CsCuCdSeS (C2/m)

This crystal was modelled from CsCuCdSe2 (Cmme; itself a constructed crystal) by replacing 50% of the Se by S in an ordered pattern.

Structure relaxed by r2SCAN in our DFT code. Also run on that structure: G0W0@PBEsol (VASP). Relaxed separately: PBEsol (our DFT code).

Computing times, on virtual CPUs of a shared AMD EPYC server
Method | k-points | One run
r2SCAN (our DFT code) | 4×4×4 | 96 s on 1 CPU
r2SCAN (GPAW) | 4×4×4 | not given
PBEsol (our DFT code) | 4×4×4 | 60 s on 1 CPU
r2SCAN+rVV10 (our DFT code) | 4×4×4 | 52 s on 1 CPU
HSE06 (our DFT code) | 3×3×3 | 53 s on 2 CPUs
DSH (VASP) | 2×2×2 | not given
G0W0@PBEsol (VASP) | 2×2×3 | not given
One run is the wall time to compute the 10-atom cell from scratch, at fixed geometry with those k-points, plus any analysis of its bands, orbitals and charges, which differs between methods. One run of DSH (VASP) leaves out the run for its permittivity. Semilocal runs correct the energies, forces and stresses of HSE06 (our DFT code) for a coarse k-mesh, and a single run's time leaves them out.

The G0W0@PBEsol gap is rough, as its basis and k-mesh aren't fully converged. The formation energy's elemental references include the S8 molecule.

{"space_group": "C2/m (No. 12)", "abc_angstrom": [14.553, 6.662, 5.938], "angles": [90, 90.06, 90], "sites": [["Cu", "2a", 0, 0, 0], ["Cu", "2b", 0, 0.5, 0], ["Se", "4i", 0.1101, 0, 0.7321], ["S", "4i", 0.5993, 0, 0.2669], ["Cd", "4h", 0, 0.2527, 0.5], ["Cs", "4i", 0.2561, 0, 0.2392]]}

At 0 K, PBEsol finds it unstable, with imaginary vibration at the zone centre (down to 31i cm⁻¹).

Property | r2SCAN | G0W0@PBEsol | PBEsol
Band gap (eV) | 2.27 | 2.91 | 1.87
Formation energy (eV/atom) | −0.865 | n/a | −0.692
Volume per atom (Å³) | 28.78 | n/a | 27.37
Bulk modulus (GPa) | 21 | n/a | 21
Harmonic-mean electron mass (m_e) | 0.336 | n/a | 0.299
Harmonic-mean hole mass (m_e) | 1.38 | n/a | n/a

In r2SCAN the gap is indirect. VdW-DF2 in the program VASP disagrees on the volume per atom, giving 31.92 Å³. The hybrid DSH in the program VASP disagrees on the band gap, giving 3.85 eV.